Relaxed surfaces of Sc5Rh2Al4 (Pbam)

Miller indices refer to the conventional cell with roughly a = 7.3 Å, b = 16.8 Å, c = 3.3 Å. A slab's termination, or an adsorbate's site, needn't be the most stable one. Unless it was free, the lattice is the bulk crystal's, which may come from another functional.

A (001) slab (32 Al, 16 Rh and 40 Sc atoms), relaxed in r2SCAN with the first 44 atoms held:
88
Lattice="7.426 0 0 0 16.9531 0 0 0 26.2508" pbc="T T F"
Sc 0 0 10.693
Sc 4.626 1.356 10.693
Sc 1.806 3.74 10.693
Sc 5.519 4.736 10.693
Sc 0.913 7.121 10.693
Sc 3.713 8.477 10.693
Sc 6.513 9.832 10.693
Sc 1.907 12.217 10.693
Sc 5.62 13.213 10.693
Sc 2.8 15.597 10.693
Al 2.152 1.22 12.315
Al 6.907 2.54 12.315
Rh 3.898 3.28 12.315
Rh 0.185 5.197 12.315
Al 3.194 5.937 12.315
Al 5.865 7.256 12.315
Al 1.561 9.697 12.315
Al 4.232 11.016 12.315
Rh 7.241 11.756 12.315
Rh 3.528 13.673 12.315
Al 0.519 14.413 12.315
Al 5.274 15.733 12.315
Sc 0 0 13.936
Sc 4.626 1.356 13.936
Sc 1.806 3.74 13.936
Sc 5.519 4.736 13.936
Sc 0.913 7.121 13.936
Sc 3.713 8.477 13.936
Sc 6.513 9.832 13.936
Sc 1.907 12.217 13.936
Sc 5.62 13.213 13.936
Sc 2.8 15.597 13.936
Al 2.152 1.22 15.558
Al 6.907 2.54 15.558
Rh 3.898 3.28 15.558
Rh 0.185 5.197 15.558
Al 3.194 5.937 15.558
Al 5.865 7.256 15.558
Al 1.561 9.697 15.558
Al 4.232 11.016 15.558
Rh 7.241 11.756 15.558
Rh 3.528 13.673 15.558
Al 0.519 14.413 15.558
Al 5.274 15.733 15.558
Sc 0 0 7.536
Sc 4.591 1.352 7.532
Sc 1.779 3.668 7.517
Sc 5.492 4.808 7.517
Sc 0.878 7.124 7.532
Sc 3.713 8.477 7.536
Sc 6.548 9.829 7.532
Sc 1.934 12.145 7.517
Sc 5.647 13.285 7.517
Sc 2.835 15.601 7.532
Al 6.859 2.547 9.02
Rh 3.906 3.29 8.97
Rh 0.193 5.186 8.97
Al 3.146 5.929 9.02
Al 4.28 11.024 9.02
Rh 7.233 11.767 8.97
Rh 3.52 13.663 8.97
Al 0.567 14.406 9.02
Al 2.158 1.182 9.07
Al 5.871 7.294 9.07
Al 1.555 9.659 9.07
Al 5.268 15.771 9.07
Sc 0 0 17.198
Sc 4.622 1.379 17.226
Sc 1.809 3.797 17.188
Sc 5.522 4.68 17.188
Sc 0.909 7.097 17.226
Sc 3.713 8.477 17.198
Sc 6.517 9.856 17.226
Sc 1.905 12.273 17.188
Sc 5.618 13.156 17.188
Sc 2.804 15.574 17.226
Al 6.921 2.598 18.631
Al 3.208 5.878 18.631
Al 4.218 11.075 18.631
Al 0.505 14.355 18.631
Al 2.162 1.371 18.703
Al 5.875 7.106 18.703
Al 1.551 9.848 18.703
Al 5.264 15.582 18.703
Rh 3.884 3.327 18.78
Rh 0.171 5.15 18.78
Rh 7.255 11.804 18.78
Rh 3.542 13.626 18.78

A (011) slab (32 Al, 16 Rh and 40 Sc atoms), relaxed in r2SCAN with the first 35 atoms held:
88
Lattice="7.426 0 0 0 17.2605 0 0 0 28.302" pbc="T T F"
Sc 4.626 0.113 11.78
Al 1.561 8.61 11.755
Al 4.232 9.906 12.002
Rh 7.241 10.633 12.142
Sc 1.806 2.455 12.228
Sc 5.519 3.433 12.415
Rh 3.528 12.516 12.502
Al 0.519 13.242 12.641
Sc 0.913 5.775 12.863
Al 5.274 14.538 12.889
Sc 3.713 7.107 13.118
Al 2.152 16.936 13.347
Sc 6.513 8.438 13.373
Al 6.907 0.971 13.595
Rh 3.898 1.698 13.734
Sc 1.907 10.78 13.821
Sc 5.62 11.759 14.008
Rh 0.185 3.581 14.094
Al 3.194 4.308 14.233
Al 5.865 5.604 14.481
Sc 2.8 14.101 14.456
Sc 0 15.432 14.711
Al 1.561 8.001 14.94
Sc 4.626 16.764 14.965
Al 4.232 9.297 15.188
Rh 7.241 10.024 15.327
Sc 1.806 1.845 15.413
Sc 5.519 2.824 15.601
Rh 3.528 11.906 15.687
Al 0.519 12.633 15.826
Sc 0.913 5.166 16.049
Al 5.274 13.929 16.074
Sc 3.713 6.498 16.303
Al 2.152 16.326 16.533
Sc 6.513 7.829 16.558
Sc 1.852 12.016 7.596
Sc 5.7 13.067 7.752
Sc 2.829 15.294 8.191
Sc 7.417 16.617 8.432
Sc 4.587 0.694 8.679
Al 1.631 9.25 8.705
Rh 7.241 11.313 8.857
Al 4.207 10.499 8.964
Sc 1.777 2.969 9.1
Rh 3.561 13.124 9.221
Sc 5.501 4.088 9.314
Al 0.543 13.861 9.478
Sc 0.905 6.398 9.702
Al 5.263 15.187 9.734
Sc 3.722 7.715 9.948
Al 2.153 0.238 10.16
Sc 6.539 9.071 10.193
Al 6.863 1.592 10.364
Rh 3.908 2.325 10.453
Sc 1.852 11.464 10.669
Rh 0.203 4.192 10.806
Sc 5.666 12.384 10.838
Al 3.147 4.908 10.98
Al 5.887 6.244 11.262
Sc 2.802 14.711 11.299
Sc 0.002 16.036 11.547
Al 6.912 0.342 16.755
Rh 3.881 1.094 16.905
Sc 1.952 10.15 17.047
Sc 5.573 11.064 17.207
Rh 0.153 2.962 17.26
Al 3.211 3.729 17.372
Al 5.863 5.002 17.654
Sc 2.79 13.461 17.68
Sc 7.411 14.828 17.911
Al 1.569 7.441 18.21
Sc 4.617 16.184 18.201
Al 4.292 8.719 18.427
Sc 1.808 1.288 18.579
Rh 7.223 9.337 18.552
Sc 5.502 2.145 18.768
Al 0.497 11.981 18.843
Rh 3.502 11.293 18.863
Al 5.26 13.207 19.103
Sc 0.913 4.532 19.172
Sc 3.757 5.803 19.45
Al 2.142 15.872 19.63
Sc 6.543 7.23 19.726
Al 6.947 17.131 19.8
Rh 3.824 0.541 20.082
Rh 0.25 2.374 20.407
Al 3.175 3.055 20.398
Al 5.874 4.238 20.66
